Relaxed crystal structures

BaSnS3 (P21/c), relaxed in r2SCAN+rVV10:
{"group": "P2_1/c", "cell": {"a": 16.209, "b": 5.778, "c": 13.671, "beta": 114.84}, "sites": [["Ba", "4e", 0.1316, 0.2422, 0.1078], ["Ba", "4e", 0.3684, 0.7462, 0.4763], ["Sn", "4e", 0.0817, 0.6767, 0.3168], ["Sn", "4e", 0.4183, 0.1797, 0.7357], ["S", "4e", 0.0738, 0.2516, 0.8176], ["S", "4e", 0.0905, 0.7542, 0.4897], ["S", "4e", 0.1951, 0.7428, 0.256], ["S", "4e", 0.3054, 0.248, 0.5619], ["S", "4e", 0.4097, 0.2542, 0.9001], ["S", "4e", 0.426, 0.7487, 0.2433]]}

BaSiS3 (P21/c), relaxed in r2SCAN+rVV10:
{"group": "P2_1/c", "cell": {"a": 15.123, "b": 5.683, "c": 13.299, "beta": 115.91}, "sites": [["Ba", "4e", 0.1371, 0.2414, 0.1064], ["Ba", "4e", 0.3626, 0.7466, 0.4693], ["Si", "4e", 0.0743, 0.6571, 0.3055], ["Si", "4e", 0.4259, 0.1596, 0.732], ["S", "4e", 0.0721, 0.2295, 0.8107], ["S", "4e", 0.1049, 0.7501, 0.4692], ["S", "4e", 0.1751, 0.7395, 0.2435], ["S", "4e", 0.3255, 0.2433, 0.5699], ["S", "4e", 0.3958, 0.2516, 0.8658], ["S", "4e", 0.4276, 0.7271, 0.2385]]}

RaGeS3 (P21/c), relaxed in r2SCAN+rVV10:
{"group": "P2_1/c", "cell": {"a": 15.297, "b": 5.87, "c": 13.705, "beta": 116.34}, "sites": [["Ra", "4e", 0.1387, 0.2406, 0.1025], ["Ra", "4e", 0.361, 0.748, 0.4638], ["Ge", "4e", 0.0736, 0.6522, 0.3017], ["Ge", "4e", 0.4268, 0.1546, 0.7295], ["S", "4e", 0.0796, 0.2379, 0.8133], ["S", "4e", 0.1085, 0.7497, 0.4681], ["S", "4e", 0.1724, 0.7388, 0.2327], ["S", "4e", 0.3289, 0.2439, 0.5628], ["S", "4e", 0.3923, 0.25, 0.862], ["S", "4e", 0.4198, 0.7356, 0.2332]]}

SrGeS3 (P21/c), relaxed in r2SCAN+rVV10:
{"group": "P2_1/c", "cell": {"a": 15.103, "b": 5.581, "c": 12.949, "beta": 115.27}, "sites": [["Sr", "4e", 0.1319, 0.2446, 0.1078], ["Sr", "4e", 0.368, 0.7478, 0.4759], ["Ge", "4e", 0.0777, 0.6602, 0.3143], ["Ge", "4e", 0.4224, 0.1637, 0.7372], ["S", "4e", 0.0753, 0.2459, 0.8163], ["S", "4e", 0.0935, 0.7482, 0.485], ["S", "4e", 0.1896, 0.7419, 0.2567], ["S", "4e", 0.3108, 0.246, 0.568], ["S", "4e", 0.4067, 0.2501, 0.8923], ["S", "4e", 0.4246, 0.7425, 0.241]]}
